Relaxed structures from a DFT study of these cases:
- bis(cyclopentadienyl)ruthenium adsorbed on a full inhibitor layer of (dimethylamino)trimethylsilane (bound by SiMe3(NMe2) + H* → SiC3H9* + C2H7N; 2.8 per nm²), less one molecule per cell, on amorphous SiO2 with 4.1 OH per nm²
- the reaction O-H* + RuCp2 → O-Ru(C5H5)* + CpH (RuCp2 = bis(cyclopentadienyl)ruthenium) at a full inhibitor layer of (dimethylamino)trimethylsilane (bound by SiMe3(NMe2) + H* → SiC3H9* + C2H7N; 2.8 per nm²), less one molecule per cell, on amorphous SiO2 with 4.1 OH per nm²
- the reaction O-[C3H9Si]* + RuCp2 → O-Ru(C5H5)* + [C3H9Si]C5H5 (RuCp2 = bis(cyclopentadienyl)ruthenium) at a full inhibitor layer of (dimethylamino)trimethylsilane (bound by SiMe3(NMe2) + H* → SiC3H9* + C2H7N; 2.8 per nm²), less one molecule per cell, on amorphous SiO2 with 4.1 OH per nm²
- the reaction O-[C3H9Si]* + RuCp2 → O-Ru(C5H5)* + [C3H9Si]C5H5 (RuCp2 = bis(cyclopentadienyl)ruthenium) at a full inhibitor layer of (dimethylamino)trimethylsilane (bound by SiMe3(NMe2) + H* → SiC3H9* + C2H7N; 2.8 per nm²) on amorphous SiO2 with 4.1 OH per nm²
- the reaction O-H* + RuCp2 → O-Ru(C5H5)* + CpH (RuCp2 = bis(cyclopentadienyl)ruthenium) at a full inhibitor layer of (dimethylamino)trimethylsilane (bound by SiMe3(NMe2) + H* → SiC3H9* + C2H7N; 2.8 per nm²) on amorphous SiO2 with 4.1 OH per nm²
- bis(cyclopentadienyl)ruthenium adsorbed on a full inhibitor layer of (dimethylamino)trimethylsilane (bound by SiMe3(NMe2) + H* → SiC3H9* + C2H7N; 2.8 per nm²) on amorphous SiO2 with 4.1 OH per nm²

They can include metastable forms and reference structures, such as a clean host or a free molecule. Learned potentials proposed many of the starting structures, and made any amorphous part.

A slab (C22H54O60RuSi33), relaxed in r2SCAN+rVV10 with the first 34 atoms held:
170
Lattice="12.0481 0 0 -0.1842 12.0409 0 0 0 30" pbc="T T F"
H 6.495 8.504 6
H 1.397 2.37 6.221
H 5.891 4.253 6.189
H 11.44 11.547 6.236
O 0.269 11.591 6.618
O 0.771 2.226 6.933
O 8.161 3.645 7.092
H 10.633 4.226 7.212
Si 6.606 3.958 7.436
Si 6.571 8.685 7.449
Si 0.771 0.764 7.654
O 7.192 10.182 7.744
H 2.94 4.14 7.884
Si 9.444 3.98 8.027
O 5.941 2.668 8.148
O 7.549 7.546 8.092
O 5.076 8.57 8.086
O 2.237 0.405 8.21
O 6.488 5.182 8.481
O 9.145 0.083 8.704
O 11.695 0.874 8.784
O 9.067 5.368 8.81
O 3.884 10.753 8.875
O 9.703 2.679 8.951
Si 7.654 6.183 8.968
Si 7.948 10.878 9.001
Si 3.326 0.06 9.346
Si 10.2 1.178 9.301
Si 4.285 9.267 9.312
O 8.806 9.659 9.647
O 2.968 8.441 9.835
O 6.863 11.426 10.101
O 5.329 9.28 10.562
O 2.308 11.819 10.685
Si 3.004 4.302 9.327
O 2.995 5.896 9.467
O 4.466 1.167 9.662
Si 5.35 2.522 9.653
O 4.373 3.752 9.985
O 1.798 3.584 10.138
O 7.302 6.453 10.516
Si 2.837 7.023 10.584
O 6.54 2.647 10.748
O 10.335 1.106 10.909
Si 9.219 9.498 11.216
O 1.394 6.773 11.294
O 10.687 10.051 11.537
O 11.747 3.269 11.552
O 4.133 7.031 11.579
O 9.036 3.199 11.733
Si 1.316 3.309 11.662
O 9.026 7.976 11.695
Si 7.113 11.486 11.721
Si 10.446 2.387 11.911
Si 7.692 7.088 11.936
Si 4.982 8.392 11.908
Si 7.596 2.477 11.955
Si 2.011 0.288 12.137
O 7.895 0.894 12.063
O 8.203 10.38 12.096
O 1.993 1.924 12.21
O 0.32 11.856 12.394
O 6.425 7.967 12.513
O 1.739 4.564 12.63
Si 1.179 6.096 12.768
O 5.923 11.226 12.793
O 4.02 9.25 12.868
Si 11.381 10.675 12.863
O 8.018 5.982 13.051
O 2.762 11.598 13.247
O 10.67 1.912 13.426
O 7.043 2.896 13.42
O 11.752 6.027 13.448
O 0.2 9.428 13.435
O 1.933 7.202 13.699
O 10.327 11.376 13.902
Si 3.381 10.266 13.95
Si 1.143 8.483 14.361
Si 5.932 11.342 14.438
Si 10.177 0.83 14.519
H 4.199 3.451 14.531
H 5.112 4.962 14.636
Si 8.344 6.231 14.631
H 1.477 2.295 14.719
H 6.731 7.762 14.743
O 6.05 0.872 14.8
O 8.617 1.184 14.816
Si 7.213 1.986 14.767
O 9.74 7.056 14.753
Si 11.254 6.532 14.937
O 2.335 9.436 14.863
O 4.537 10.723 14.965
H 1.033 11.486 15.147
C 4.518 4.245 15.211
O 7.133 10.574 15.17
O 7.131 7.083 15.297
O 8.614 4.877 15.429
O 0.133 7.799 15.425
H 3.618 4.764 15.555
H 0.658 3.497 15.714
H 7.926 4.241 15.698
C 1.253 2.583 15.75
O 10.919 1.037 15.92
O 6.94 2.954 16.038
O 11.397 5.382 16.042
H 9.579 8.972 16.135
H 2.206 2.809 16.23
C 1.069 11.644 16.224
H 10.085 10.651 16.33
H 2.12 11.657 16.518
Si 0.382 1.178 16.599
Si 5.496 3.592 16.651
C 9.43 9.876 16.726
H 0.607 10.782 16.71
Si 7.659 10.411 16.76
H 4.33 1.412 16.949
H 6.19 8.391 17.044
H 10.044 2.974 17.305
H 6.568 5.732 17.312
H 3.68 9.302 17.309
H 8.419 0.74 17.367
H 6.693 0.411 17.589
C 4.597 2.258 17.588
Si 11.064 5.229 17.67
H 1.379 7.962 17.657
C 6.59 9.184 17.674
C 7.511 12.028 17.679
H 8.863 4.163 17.84
C 5.976 4.961 17.808
H 9.312 6.979 17.812
H 9.751 9.668 17.751
H 3.676 2.661 18.02
C 9.888 3.819 17.979
H 1.237 4.176 18.068
H 10.915 7.672 18.074
C 2.952 9.492 18.081
H 5.065 5.443 18.176
H 5.758 9.677 18.181
C 10.285 6.806 18.28
C 1.73 8.779 18.267
C 0.221 1.35 18.443
H 5.208 1.889 18.415
H 7.197 8.703 18.448
C 0.656 4.98 18.525
H 1.255 5.894 18.49
H 6.528 4.591 18.675
H 7.679 11.825 18.742
H 11.62 0.558 18.828
H 11.884 2.307 18.785
H 1.209 1.199 18.888
H 9.982 3.456 19.006
C 3.015 10.524 19.066
H 3.813 11.243 19.185
H 10.127 6.752 19.362
C 1.036 9.367 19.369
H 0.51 4.728 19.58
H 5.501 7.222 19.7
H 0.08 9.052 19.76
H 3.281 5.689 19.88
C 1.831 10.446 19.865
Ru 2.95 8.593 20.064
C 4.7 7.341 20.414
C 3.524 6.535 20.504
H 1.58 11.09 20.693
C 4.625 8.343 21.429
C 2.722 7.04 21.573
H 5.363 9.108 21.619
H 1.771 6.644 21.894
C 3.404 8.157 22.146
H 3.058 8.755 22.975

A slab (C22H54O60RuSi33), relaxed in r2SCAN+rVV10 with the first 34 atoms held:
170
Lattice="12.0481 0 0 -0.1842 12.0409 0 0 0 30" pbc="T T F"
H 6.495 8.504 6
H 1.397 2.37 6.221
H 5.891 4.253 6.189
H 11.44 11.547 6.236
O 0.269 11.591 6.618
O 0.771 2.226 6.933
O 8.161 3.645 7.092
H 10.633 4.226 7.212
Si 6.606 3.958 7.436
Si 6.571 8.685 7.449
Si 0.771 0.764 7.654
O 7.192 10.182 7.744
H 2.94 4.14 7.884
Si 9.444 3.98 8.027
O 5.941 2.668 8.148
O 7.549 7.546 8.092
O 5.076 8.57 8.086
O 2.237 0.405 8.21
O 6.488 5.182 8.481
O 9.145 0.083 8.704
O 11.695 0.874 8.784
O 9.067 5.368 8.81
O 3.884 10.753 8.875
O 9.703 2.679 8.951
Si 7.654 6.183 8.968
Si 7.948 10.878 9.001
Si 3.326 0.06 9.346
Si 10.2 1.178 9.301
Si 4.285 9.267 9.312
O 8.806 9.659 9.647
O 2.968 8.441 9.835
O 6.863 11.426 10.101
O 5.329 9.28 10.562
O 2.308 11.819 10.685
Si 3.007 4.3 9.327
O 3.017 5.895 9.456
O 4.469 1.163 9.662
Si 5.354 2.519 9.655
O 4.372 3.745 9.988
O 1.795 3.597 10.145
O 7.293 6.459 10.513
Si 2.85 7.019 10.574
O 6.544 2.647 10.751
O 10.332 1.102 10.909
Si 9.212 9.492 11.215
O 1.406 6.768 11.276
O 10.686 10.036 11.525
O 11.745 3.261 11.563
O 4.139 7.03 11.577
Si 1.313 3.31 11.668
O 9.016 7.973 11.701
Si 7.109 11.483 11.719
O 9.04 3.188 11.757
Si 10.449 2.373 11.925
Si 7.682 7.085 11.938
Si 4.977 8.395 11.91
Si 7.593 2.473 11.965
Si 2.002 0.288 12.133
O 7.889 0.889 12.068
O 8.201 10.379 12.096
O 1.99 1.922 12.208
O 0.309 11.852 12.377
O 6.418 7.967 12.523
O 1.733 4.565 12.638
Si 1.182 6.101 12.748
Si 11.384 10.66 12.845
O 5.909 11.223 12.779
O 4.002 9.249 12.865
O 8.002 5.964 13.038
O 2.737 11.599 13.258
O 10.685 1.882 13.436
O 7.035 2.887 13.43
O 11.735 6.067 13.376
O 0.211 9.42 13.416
O 1.937 7.198 13.693
Si 3.365 10.266 13.95
O 10.329 11.343 13.894
Si 1.139 8.471 14.356
Si 5.92 11.336 14.423
Si 10.178 0.794 14.518
Si 8.34 6.169 14.621
O 9.727 7.01 14.747
O 6.047 0.861 14.799
O 8.621 1.164 14.805
H 1.754 1.527 14.846
Si 7.217 1.969 14.771
H 4.156 3.444 14.75
H 6.682 7.646 14.774
H 5.005 4.989 14.899
Si 11.253 6.511 14.888
O 2.313 9.448 14.873
O 4.526 10.721 14.958
O 7.13 10.566 15.139
O 7.118 6.982 15.32
O 8.639 4.798 15.378
O 0.115 7.785 15.403
C 4.48 4.21 15.459
H 1.031 2.946 15.601
H 7.95 4.188 15.697
C 1.488 1.973 15.807
H 0.409 10.658 15.81
O 10.911 0.954 15.93
H 3.582 4.661 15.892
O 11.447 5.309 15.925
O 6.969 2.914 16.061
H 9.395 8.737 16.221
H 10.025 10.378 16.214
H 2.418 2.141 16.351
Si 0.311 0.874 16.737
C 9.337 9.702 16.72
Si 7.618 10.374 16.735
Si 5.569 3.516 16.796
C 0.629 11.133 16.764
H 1.686 10.977 16.988
H 4.504 1.288 17.107
H 6.353 8.266 17.118
H 8.565 0.646 17.333
H 10.112 2.92 17.289
H 3.471 8.552 17.285
H 6.601 5.672 17.47
H 0.046 10.616 17.529
H 6.823 0.47 17.567
Si 11.242 5.141 17.571
C 6.427 9.241 17.6
C 4.735 2.147 17.741
H 9.685 9.576 17.749
H 5.429 9.68 17.66
C 7.598 11.999 17.653
H 1.355 3.941 17.777
H 9.007 4.2 17.773
C 10.006 3.795 17.93
H 9.511 6.871 17.914
C 6.136 4.826 17.979
H 1.545 5.681 18.015
H 11.119 7.594 18.03
H 0.937 8.74 18.127
H 3.799 2.521 18.167
C 0.905 4.822 18.237
C 3.099 8.208 18.238
C 10.53 6.712 18.279
C 0.082 1.35 18.521
H 5.269 5.202 18.528
H 5.35 1.805 18.576
H 6.766 9.08 18.628
H 12 2.41 18.713
H 6.841 4.42 18.708
C 1.749 8.31 18.689
H 7.757 11.788 18.716
H 3.038 0.058 18.862
H 11.267 0.819 18.933
H 10.073 3.468 18.971
H 0.964 1.019 19.075
H 4.918 7.373 19.237
H 0.913 4.682 19.321
C 3.859 7.574 19.269
H 10.478 6.636 19.369
H 5.296 11.222 19.556
C 3.102 11.597 19.784
C 1.671 7.737 19.995
Ru 3.032 9.432 20.051
C 4.4 11.133 20.152
C 2.976 7.278 20.352
H 0.781 7.66 20.601
C 2.2 11.28 20.846
H 1.144 11.499 20.872
H 3.249 6.799 21.28
C 4.304 10.527 21.44
C 2.945 10.618 21.87
H 5.115 10.077 21.992
H 2.549 10.25 22.804

A slab (C22H54O60RuSi33), relaxed in r2SCAN+rVV10 with the first 34 atoms held:
170
Lattice="12.0481 0 0 -0.1842 12.0409 0 0 0 30" pbc="T T F"
H 6.495 8.504 6
H 1.397 2.37 6.221
H 5.891 4.253 6.189
H 11.44 11.547 6.236
O 0.269 11.591 6.618
O 0.771 2.226 6.933
O 8.161 3.645 7.092
H 10.633 4.226 7.212
Si 6.606 3.958 7.436
Si 6.571 8.685 7.449
Si 0.771 0.764 7.654
O 7.192 10.182 7.744
H 2.94 4.14 7.884
Si 9.444 3.98 8.027
O 5.941 2.668 8.148
O 7.549 7.546 8.092
O 5.076 8.57 8.086
O 2.237 0.405 8.21
O 6.488 5.182 8.481
O 9.145 0.083 8.704
O 11.695 0.874 8.784
O 9.067 5.368 8.81
O 3.884 10.753 8.875
O 9.703 2.679 8.951
Si 7.654 6.183 8.968
Si 7.948 10.878 9.001
Si 3.326 0.06 9.346
Si 10.2 1.178 9.301
Si 4.285 9.267 9.312
O 8.806 9.659 9.647
O 2.968 8.441 9.835
O 6.863 11.426 10.101
O 5.329 9.28 10.562
O 2.308 11.819 10.685
Si 3.005 4.302 9.326
O 2.997 5.896 9.468
O 4.466 1.166 9.662
Si 5.35 2.522 9.652
O 4.372 3.752 9.985
O 1.797 3.583 10.136
O 7.301 6.453 10.516
Si 2.836 7.023 10.584
O 6.539 2.649 10.747
O 10.335 1.106 10.909
Si 9.22 9.499 11.215
O 1.392 6.771 11.292
O 11.746 3.272 11.549
O 10.689 10.05 11.536
O 4.133 7.031 11.58
O 9.037 3.201 11.732
Si 1.315 3.309 11.66
O 9.025 7.978 11.696
Si 7.114 11.487 11.721
Si 10.446 2.389 11.909
Si 7.692 7.089 11.936
Si 4.982 8.392 11.908
Si 7.595 2.479 11.954
Si 2.012 0.287 12.137
O 7.894 0.896 12.062
O 8.207 10.383 12.095
O 1.992 1.924 12.21
O 0.322 11.852 12.396
O 6.426 7.967 12.514
O 1.739 4.565 12.628
Si 1.177 6.096 12.768
O 5.927 11.225 12.796
O 4.021 9.252 12.868
Si 11.38 10.674 12.864
O 8.017 5.982 13.05
O 2.765 11.601 13.248
O 10.672 1.914 13.425
O 7.041 2.899 13.417
O 11.749 6.028 13.447
O 0.193 9.425 13.441
O 1.931 7.202 13.698
O 10.324 11.377 13.9
Si 3.383 10.267 13.951
Si 1.141 8.481 14.363
Si 5.935 11.345 14.441
Si 10.177 0.832 14.517
H 4.202 3.462 14.524
H 5.131 4.963 14.625
Si 8.343 6.23 14.63
H 1.466 2.285 14.703
O 6.048 0.876 14.796
O 8.617 1.189 14.814
Si 7.212 1.991 14.766
O 9.737 7.059 14.752
H 6.72 7.754 14.757
Si 11.25 6.53 14.938
O 2.336 9.435 14.861
O 4.542 10.719 14.966
H 1.045 11.491 15.135
C 4.527 4.256 15.202
O 7.142 10.587 15.178
O 7.128 7.073 15.302
O 8.617 4.872 15.421
O 0.135 7.792 15.429
H 3.632 4.787 15.538
C 1.249 2.581 15.733
H 0.647 3.49 15.694
H 7.928 4.241 15.694
O 10.921 1.036 15.918
O 6.937 2.958 16.037
O 11.384 5.375 16.038
H 9.574 8.974 16.142
H 2.205 2.82 16.201
C 1.07 11.641 16.213
H 10.111 10.643 16.338
H 2.118 11.642 16.518
Si 0.388 1.177 16.592
Si 5.493 3.598 16.647
C 9.442 9.881 16.733
H 0.595 10.779 16.687
Si 7.68 10.446 16.765
H 4.305 1.427 16.932
H 6.488 8.288 17.186
H 10.045 2.946 17.262
H 6.613 5.704 17.326
H 3.579 9.174 17.286
H 8.496 0.762 17.368
H 6.757 0.493 17.551
C 4.583 2.266 17.575
C 7.741 0.035 17.669
Si 11.031 5.207 17.66
H 1.214 7.98 17.696
C 6.599 9.248 17.691
H 8.843 4.098 17.826
C 5.974 4.962 17.809
H 9.26 6.942 17.791
H 9.758 9.667 17.758
H 5.607 9.663 17.873
H 3.667 2.678 18.01
C 9.876 3.775 17.952
H 1.192 4.149 18.094
H 5.068 5.482 18.133
H 10.852 7.645 18.093
C 2.883 9.415 18.074
C 10.226 6.77 18.274
C 1.626 8.778 18.293
C 0.242 1.341 18.437
H 5.189 1.885 18.4
C 0.62 4.973 18.523
H 1.225 5.88 18.452
H 6.479 4.585 18.702
H 7.05 9.061 18.671
H 7.693 11.879 18.737
H 11.663 0.533 18.828
H 11.891 2.288 18.789
H 1.239 1.207 18.868
H 9.982 3.392 18.97
C 3.029 10.45 19.047
H 3.871 11.12 19.141
H 10.048 6.701 19.352
C 0.993 9.414 19.404
H 0.476 4.762 19.587
H 5.458 7.191 19.74
H 3.249 5.634 19.768
H 0.029 9.16 19.818
C 1.861 10.449 19.871
Ru 2.88 8.528 20.063
C 3.46 6.454 20.437
C 4.629 7.273 20.426
H 1.666 11.115 20.697
C 2.614 6.904 21.498
C 4.507 8.229 21.481
H 5.23 8.99 21.733
H 1.656 6.485 21.765
C 3.263 7.999 22.144
H 2.881 8.555 22.987

A slab (C12H44O60Si33), relaxed in r2SCAN+rVV10 with the first 34 atoms held:
149
Lattice="12.0481 0 0 -0.1842 12.0409 0 0 0 27.5" pbc="T T F"
H 6.495 8.504 6
H 1.397 2.37 6.221
H 5.891 4.253 6.189
H 11.44 11.547 6.235
O 0.269 11.591 6.618
O 0.771 2.226 6.933
O 8.161 3.645 7.092
H 10.633 4.226 7.212
Si 6.606 3.958 7.436
Si 6.571 8.685 7.449
Si 0.771 0.764 7.654
O 7.192 10.182 7.743
H 2.94 4.14 7.884
Si 9.444 3.98 8.027
O 5.941 2.668 8.148
O 7.549 7.546 8.092
O 5.076 8.57 8.086
O 2.237 0.405 8.21
O 6.488 5.182 8.481
O 9.145 0.083 8.704
O 11.695 0.874 8.784
O 9.067 5.368 8.81
O 3.884 10.753 8.875
O 9.703 2.679 8.951
Si 7.654 6.183 8.968
Si 7.948 10.878 9
Si 3.326 0.06 9.347
Si 10.2 1.178 9.301
Si 4.285 9.267 9.312
O 8.806 9.659 9.647
O 2.968 8.441 9.835
O 6.863 11.426 10.101
O 5.329 9.28 10.562
O 2.308 11.819 10.685
Si 3.009 4.297 9.328
O 3.026 5.894 9.453
O 4.472 1.161 9.663
Si 5.358 2.517 9.658
O 4.372 3.74 9.992
O 1.794 3.604 10.15
O 7.296 6.457 10.514
Si 2.856 7.017 10.57
O 6.547 2.643 10.759
O 10.334 1.098 10.91
Si 9.208 9.49 11.215
O 1.412 6.767 11.269
O 10.68 10.045 11.511
O 11.748 3.25 11.583
O 4.143 7.029 11.575
Si 1.316 3.312 11.675
O 9.019 7.97 11.704
Si 7.107 11.481 11.718
O 9.048 3.178 11.768
Si 10.454 2.356 11.94
Si 7.685 7.08 11.94
Si 4.98 8.394 11.912
Si 7.599 2.467 11.973
Si 1.998 0.293 12.128
O 7.893 0.882 12.075
O 8.193 10.371 12.097
O 1.997 1.926 12.212
O 0.304 11.86 12.375
O 6.42 7.962 12.523
O 1.735 4.569 12.643
Si 1.186 6.107 12.743
Si 11.386 10.658 12.831
O 5.899 11.227 12.771
O 4.006 9.241 12.876
O 8.003 5.956 13.039
O 2.741 11.597 13.237
O 10.686 1.853 13.45
O 7.052 2.881 13.443
O 11.734 6.083 13.355
O 0.221 9.412 13.374
O 1.942 7.203 13.691
Si 3.358 10.27 13.943
O 10.332 11.313 13.899
Si 1.139 8.482 14.338
Si 5.908 11.338 14.414
Si 10.185 0.761 14.533
Si 8.339 6.159 14.624
O 9.727 6.997 14.747
H 6.676 7.629 14.748
O 6.056 0.861 14.8
O 8.633 1.148 14.828
Si 7.233 1.961 14.783
H 4.144 3.158 14.753
H 4.886 4.764 14.774
H 1.889 0.966 14.949
Si 11.259 6.521 14.871
O 2.29 9.477 14.869
O 4.508 10.744 14.953
O 7.1 10.545 15.133
O 7.117 6.983 15.313
C 4.414 3.999 15.398
O 8.639 4.797 15.398
O 0.106 7.805 15.38
H 1.281 2.506 15.553
H 7.954 4.186 15.725
H 3.486 4.42 15.794
O 10.925 0.886 15.948
C 1.619 1.511 15.855
O 11.503 5.325 15.904
H 0.08 10.308 16.038
O 6.976 2.903 16.077
H 9.83 10.022 16.223
H 2.532 1.623 16.441
H 9.069 8.457 16.456
Si 0.281 0.626 16.795
Si 5.546 3.477 16.777
C 9.105 9.477 16.829
Si 7.458 10.305 16.758
C 0.38 10.837 16.941
H 5.938 8.354 17.003
H 1.429 10.606 17.134
H 4.615 1.219 17.264
H 6.494 5.715 17.281
H 8.628 0.476 17.368
H 10.219 3.011 17.37
H 6.869 0.509 17.532
H 1.538 3.827 17.523
C 6.096 9.296 17.529
H 5.152 9.846 17.538
Si 11.474 5.158 17.558
C 7.572 11.931 17.665
C 4.8 2.135 17.829
H 1.83 5.545 17.807
H 11.832 10.428 17.759
H 9.198 4.355 17.868
C 6.043 4.903 17.855
H 9.474 9.458 17.858
C 10.18 3.898 18.003
C 1.169 4.708 18.052
H 9.993 7.056 18.126
H 11.675 7.592 18.06
H 3.845 2.483 18.234
H 5.163 5.307 18.362
C 11.02 6.773 18.366
C 0.106 1.248 18.539
H 0.136 2.328 18.644
H 6.75 4.584 18.624
H 6.355 9.057 18.565
H 5.446 1.893 18.676
H 7.659 11.717 18.734
H 11.221 0.888 18.981
H 10.267 3.583 19.046
H 0.929 0.829 19.126
H 1.255 4.521 19.125
H 11.086 6.673 19.453

A slab (C12H44O60Si33), relaxed in r2SCAN+rVV10 with the first 34 atoms held:
149
Lattice="12.0481 0 0 -0.1842 12.0409 0 0 0 27.5" pbc="T T F"
H 6.495 8.504 6
H 1.397 2.37 6.221
H 5.891 4.253 6.189
H 11.44 11.547 6.235
O 0.269 11.591 6.618
O 0.771 2.226 6.933
O 8.161 3.645 7.092
H 10.633 4.226 7.212
Si 6.606 3.958 7.436
Si 6.571 8.685 7.449
Si 0.771 0.764 7.654
O 7.192 10.182 7.743
H 2.94 4.14 7.884
Si 9.444 3.98 8.027
O 5.941 2.668 8.148
O 7.549 7.546 8.092
O 5.076 8.57 8.086
O 2.237 0.405 8.21
O 6.488 5.182 8.481
O 9.145 0.083 8.704
O 11.695 0.874 8.784
O 9.067 5.368 8.81
O 3.884 10.753 8.875
O 9.703 2.679 8.951
Si 7.654 6.183 8.968
Si 7.948 10.878 9
Si 3.326 0.06 9.347
Si 10.2 1.178 9.301
Si 4.285 9.267 9.312
O 8.806 9.659 9.647
O 2.968 8.441 9.835
O 6.863 11.426 10.101
O 5.329 9.28 10.562
O 2.308 11.819 10.685
Si 3.01 4.3 9.328
O 3.025 5.896 9.462
O 4.469 1.162 9.661
Si 5.357 2.516 9.656
O 4.371 3.74 9.991
O 1.791 3.606 10.144
O 7.309 6.474 10.51
Si 2.853 7.022 10.575
O 6.549 2.637 10.751
O 10.342 1.097 10.91
Si 9.191 9.497 11.223
O 1.404 6.77 11.272
O 10.66 10.067 11.514
O 11.747 3.263 11.579
O 4.131 7.037 11.588
Si 1.319 3.316 11.669
O 9.027 7.979 11.728
Si 7.098 11.5 11.717
O 9.043 3.185 11.765
Si 10.45 2.363 11.921
Si 7.697 7.076 11.949
Si 4.994 8.392 11.921
Si 7.589 2.469 11.977
Si 1.996 0.299 12.125
O 7.921 0.891 12.065
O 8.16 10.367 12.098
O 1.999 1.933 12.208
O 0.292 11.889 12.359
O 6.424 7.929 12.522
O 1.742 4.572 12.639
Si 1.188 6.108 12.745
O 5.863 11.307 12.745
Si 11.372 10.692 12.823
O 4.029 9.256 12.883
O 8.063 5.893 12.967
O 2.72 11.598 13.243
O 7.008 2.889 13.427
O 11.741 6.046 13.385
O 0.213 9.454 13.38
O 10.672 1.915 13.458
O 1.916 7.219 13.693
Si 3.371 10.282 13.946
O 10.315 11.364 13.874
H 9.917 3.854 14.232
Si 1.126 8.511 14.333
Si 5.903 11.402 14.393
Si 10.166 0.797 14.532
Si 8.572 5.675 14.49
O 9.148 4.175 14.712
O 6.071 0.91 14.822
O 8.625 1.189 14.835
Si 7.238 2.038 14.818
Si 11.321 6.479 14.92
O 9.73 6.755 14.866
O 2.301 9.477 14.864
O 4.51 10.794 14.948
H 1.887 1.185 15.029
H 4.138 3.41 14.988
O 7.12 10.579 15.025
H 4.721 5.055 15.185
H 6.537 5.508 15.348
O 0.071 7.838 15.365
O 7.365 5.964 15.522
H 1.208 2.685 15.663
C 4.404 4.163 15.736
O 10.926 0.918 15.933
C 1.576 1.694 15.945
O 11.7 5.313 15.954
H 9.386 8.672 16.029
H 0.206 10.438 15.988
O 6.974 2.953 16.109
H 9.9 10.346 16.207
H 3.482 4.44 16.256
H 6.352 7.967 16.454
H 2.471 1.824 16.555
C 9.243 9.579 16.615
Si 7.488 10.149 16.597
Si 0.261 0.713 16.823
C 0.478 10.942 16.913
Si 5.632 3.45 16.959
C 6.303 8.82 17.133
H 1.541 10.769 17.089
H 4.572 1.203 17.187
H 5.275 9.189 17.154
H 10.137 3.045 17.266
H 8.201 0.392 17.431
H 9.113 4.45 17.481
Si 11.448 5.148 17.598
H 9.564 9.381 17.64
H 6.49 0.01 17.653
H -0.087 10.461 17.714
C 7.314 11.64 17.699
H 1.44 3.73 17.822
C 10.03 3.97 17.833
H 6.632 5.574 17.811
C 4.82 2.032 17.853
H 10.008 7.128 17.934
H 11.708 7.571 18.129
H 6.555 8.461 18.135
C 6.174 4.683 18.24
H 1.758 5.429 18.185
H 3.896 2.385 18.321
C 1.037 4.617 18.313
C 10.969 6.792 18.33
C 11.998 1.254 18.575
H 5.463 1.654 18.649
H 11.825 2.316 18.71
H 7.505 11.358 18.738
H 5.313 4.993 18.838
H 9.889 3.716 18.887
H 6.897 4.222 18.917
H 11.13 0.716 18.967
H 0.813 0.97 19.186
H 0.962 4.405 19.382
H 10.861 6.696 19.414
